Computed properties of BaSr2Lu2O5Te (I4mm)

BaSr2Lu2O5Te was built from Sr3Sc2O5Te (P4/mmm; itself a constructed crystal) by replacing Sc by Lu, then replacing 33.3% of the Sr by Ba in an ordered pattern.

HSE06: hybrid DFT (VASP), gave the structure
r2SCAN: meta-GGA DFT (VASP), relaxed for itself
MACE-MPA-0: machine-learned potential, relaxed for itself

Computing times, on virtual CPUs of a shared Intel Xeon server
Method | k-points | One run
HSE06 (VASP) | 2×2×2 | 16 min on 16 CPUs
r2SCAN (VASP) | 3×3×3 | 3.8 min on 12 CPUs
MACE-MPA-0 | n/a | under 1 s on 1 CPU
One run is the wall time to compute the 22-atom cell from scratch, at fixed geometry with those k-points, plus any analysis of its bands, orbitals and charges, which differs between methods. Semilocal runs correct the energies, forces and stresses of HSE06 (VASP) for a coarse k-mesh, and a single run's time leaves them out.

Spin-orbit coupling is left out of the properties listed below, though the crystal holds Te. The HSE06 k-mesh is coarse, which can put its gap about 0.1 eV off.

The crystal is tetragonal (I4mm). Its primitive cell in extended XYZ format, in Å:
22
Lattice="-4.3193 4.3193 0 -4.3193 -4.3193 0 4.3193 0 11.5265" pbc="T T T"
O -2.16 2.16 11.493
O -2.16 -2.16 11.493
O -4.319 -2.214 2.397
O -4.319 2.214 2.397
O 0 2.119 9.184
O 0 -2.119 9.184
O -6.533 0 2.397
O -2.105 0 2.397
O 2.119 0 9.184
O -2.119 0 9.184
Lu -2.16 -2.16 2.056
Lu -2.16 2.16 2.056
Lu -2.16 -2.16 9.389
Lu -2.16 2.16 9.389
Ba 0 0 0.078
Ba -4.319 0 3.921
Sr 0 0 11.129
Sr 0 0 3.812
Sr 0 0 7.625
Sr -4.319 0 7.746
Te -2.16 -2.16 5.904
Te -2.16 2.16 5.904

Method | Band gap (eV) | Formation energy (eV/atom) | Volume per atom (Å³) | Harmonic-mean electron mass (m_e)
HSE06 | 3.18 | −3.019 | 19.55 | n/a
r2SCAN | 2.76 | −3.195 | 19.46 | 0.465
MACE-MPA-0 | n/a | −3.037 | 19.73 | n/a

In HSE06 the gap is indirect; the valence edge is mainly Te p.

At 0 K, MACE-MPA-0 finds it unstable, with imaginary vibration at the zone centre (down to 106i cm⁻¹). Its HSE06 energy of mixing from Sr3Lu2O5Te and Ba3Lu2O5Te in the P4/mmm structure is −8 meV/atom.